Relaxed structures: Li2CaAg2P2

Films of Li2CaAg2P2 were cut with (11-20) or (10-11) faces. Each has the bulk's composition, and bare surfaces. Indices refer to the conventional cell of the ordered crystal (R-3m). The in-plane lattice was held at the bulk's, and all atoms relaxed.

The (11-20) surface of Li2CaAg2P2 (R-3m), 10.6 Å film, relaxed in r2SCAN:
35
Lattice="7.9751 -0.0104 0 -2.3294 7.1082 0 0 0 21.5189" pbc="T T F"
Li 3.671 2.602 6.333
Li 1.975 4.496 6.333
P 1.273 1.979 6.362
P 4.373 5.119 6.362
Ag 5.543 0.149 6.607
Ag 0.103 6.949 6.607
Ca -1.165 3.554 6.705
Ca 0 0 8.498
P 5.424 1.747 8.543
P 0.221 5.351 8.543
Ag 1.316 3.059 8.607
Ag 4.33 4.039 8.607
Li 3.027 1.088 8.722
Li 2.619 6.01 8.722
Ag 5.581 0.515 10.759
P 1.391 1.794 10.759
Li 3.8 2.602 10.759
Ca -1.165 3.554 10.759
Li 1.845 4.496 10.759
P 4.255 5.304 10.759
Ag 0.064 6.583 10.759
Li 3.027 1.088 12.797
Li 2.619 6.01 12.797
Ag 1.316 3.059 12.912
Ag 4.33 4.039 12.912
Ca 0 0 13.021
P 5.424 1.747 12.976
P 0.221 5.351 12.976
Ca -1.165 3.554 14.814
Ag 5.543 0.149 14.912
Ag 0.103 6.949 14.912
P 1.273 1.979 15.157
Li 3.671 2.602 15.186
Li 1.975 4.496 15.186
P 4.373 5.119 15.157

The (11-20) surface of Li2CaAg2P2 (R-3m), 10.6 Å film, relaxed in PBEsol:
35
Lattice="7.8969 0 0 -2.2975 7.0107 0 0 0 21.5189" pbc="T T F"
P 1.258 1.936 6.407
Li 3.651 2.55 6.379
Li 1.949 4.461 6.379
P 4.341 5.075 6.407
Ag 5.459 0.165 6.655
Ca -1.149 3.505 6.722
Ag 0.141 6.846 6.655
Ca 0 0 8.532
P 5.391 1.743 8.57
Ag 1.31 3.022 8.627
Ag 4.289 3.989 8.627
P 0.208 5.267 8.57
Li 3.013 1.08 8.748
Li 2.587 5.931 8.748
Ag 5.501 0.511 10.759
P 1.359 1.761 10.759
Li 3.759 2.571 10.759
Ca -1.149 3.505 10.759
Li 1.84 4.439 10.759
P 4.24 5.25 10.759
Ag 0.099 6.5 10.759
Li 3.013 1.08 12.771
Li 2.587 5.931 12.771
P 5.391 1.743 12.949
Ag 1.31 3.022 12.892
Ag 4.289 3.989 12.892
P 0.208 5.267 12.949
Ca 0 0 12.987
Ca -1.149 3.505 14.797
Ag 5.459 0.165 14.864
Ag 0.141 6.846 14.864
P 1.258 1.936 15.111
Li 3.651 2.55 15.139
Li 1.949 4.461 15.139
P 4.341 5.075 15.111
